Relaxed structures: Cr(110) on HfO2(100) (polar orthorhombic hafnia structure)

The metal film is strained to fit the substrate, and the learned potential PET-MAD placed it. DFT then relaxed the substrate's upper half and the film's two nearest planes, with the rest of the film rigid.

The substrate's slab alone (24 Hf and 48 O atoms), relaxed in r2SCAN+rVV10:
72
Lattice="0 5.0449 0 -15.0538 0 0 0 0 28.4387" pbc="T T F"
O -15.025 1.264 5.5
O -10.007 1.264 5.5
O -4.989 1.264 5.5
O -12.582 3.974 5.725
O -7.564 3.974 5.725
O -2.546 3.974 5.725
Hf -13.848 2.541 6.446
Hf -8.83 2.541 6.446
Hf -3.812 2.541 6.446
Hf -11.243 0.1 6.627
Hf -6.225 0.1 6.627
Hf -1.207 0.1 6.627
O -12.309 1.667 7.285
O -7.291 1.667 7.285
O -2.273 1.667 7.285
O -14.933 3.818 7.59
O -9.915 3.818 7.59
O -4.897 3.818 7.59
O -14.923 1.307 8.073
O -9.905 1.307 8.073
O -4.887 1.307 8.073
O -12.265 4.288 8.456
O -7.247 4.288 8.456
O -2.229 4.288 8.456
Hf -11.24 2.564 9.026
Hf -6.222 2.564 9.026
Hf -1.204 2.564 9.026
Hf -13.9 0.035 9.335
Hf -8.882 0.035 9.335
Hf -3.864 0.035 9.335
O -12.907 1.829 9.875
O -7.889 1.829 9.875
O -2.871 1.829 9.875
O -10.24 3.781 10.414
O -5.222 3.781 10.414
O -0.204 3.781 10.414
O -10.24 1.259 10.576
O -5.222 1.259 10.576
O -0.204 1.259 10.576
O -12.891 4.322 11.085
O -7.873 4.322 11.085
O -2.855 4.322 11.085
Hf -13.898 2.553 11.652
Hf -8.88 2.553 11.652
Hf -3.862 2.553 11.652
Hf -11.242 0.032 11.956
Hf -6.224 0.032 11.956
Hf -1.206 0.032 11.956
O -12.271 1.749 12.531
O -7.253 1.749 12.531
O -2.235 1.749 12.531
O -14.921 3.827 12.91
O -9.903 3.827 12.91
O -4.885 3.827 12.91
O -14.935 1.291 13.398
O -9.917 1.291 13.398
O -4.899 1.291 13.398
O -12.313 4.177 13.69
O -7.295 4.177 13.69
O -2.277 4.177 13.69
Hf -11.244 2.615 14.357
Hf -6.226 2.615 14.357
Hf -1.208 2.615 14.357
Hf -13.848 0.012 14.536
Hf -8.83 0.012 14.536
Hf -3.812 0.012 14.536
O -12.579 1.442 15.259
O -7.561 1.442 15.259
O -2.543 1.442 15.259
O -15.026 3.782 15.482
O -10.009 3.782 15.482
O -4.991 3.782 15.482

The strained film alone (48 Cr atoms), relaxed in r2SCAN+rVV10:
48
Lattice="0 5.0449 0 -15.0538 0 0 0 0 28.4387" pbc="T T F"
Cr -7.775 0.207 17.767
Cr -0.248 0.207 17.767
Cr -10.284 1.048 17.767
Cr -2.757 1.048 17.767
Cr -12.793 1.888 17.767
Cr -5.266 1.888 17.767
Cr -7.775 2.729 17.767
Cr -0.248 2.729 17.767
Cr -10.284 3.57 17.767
Cr -2.757 3.57 17.767
Cr -12.793 4.411 17.767
Cr -5.266 4.411 17.767
Cr -11.539 0.207 19.844
Cr -4.012 0.207 19.844
Cr -14.048 1.048 19.844
Cr -6.521 1.048 19.844
Cr -9.03 1.888 19.844
Cr -1.503 1.888 19.844
Cr -11.539 2.729 19.844
Cr -4.012 2.729 19.844
Cr -14.048 3.57 19.844
Cr -6.521 3.57 19.844
Cr -9.03 4.411 19.844
Cr -1.503 4.411 19.844
Cr -7.776 0.207 21.926
Cr -0.249 0.207 21.926
Cr -10.285 1.048 21.926
Cr -2.758 1.048 21.926
Cr -12.794 1.888 21.926
Cr -5.267 1.888 21.926
Cr -7.776 2.729 21.926
Cr -0.249 2.729 21.926
Cr -10.285 3.57 21.926
Cr -2.758 3.57 21.926
Cr -12.794 4.411 21.926
Cr -5.267 4.411 21.926
Cr -11.539 0.207 24.009
Cr -4.012 0.207 24.009
Cr -14.048 1.048 24.008
Cr -6.521 1.048 24.008
Cr -9.03 1.888 24.009
Cr -1.503 1.888 24.009
Cr -11.539 2.729 24.008
Cr -4.012 2.729 24.008
Cr -14.048 3.57 24.009
Cr -6.521 3.57 24.009
Cr -9.03 4.411 24.008
Cr -1.503 4.411 24.008
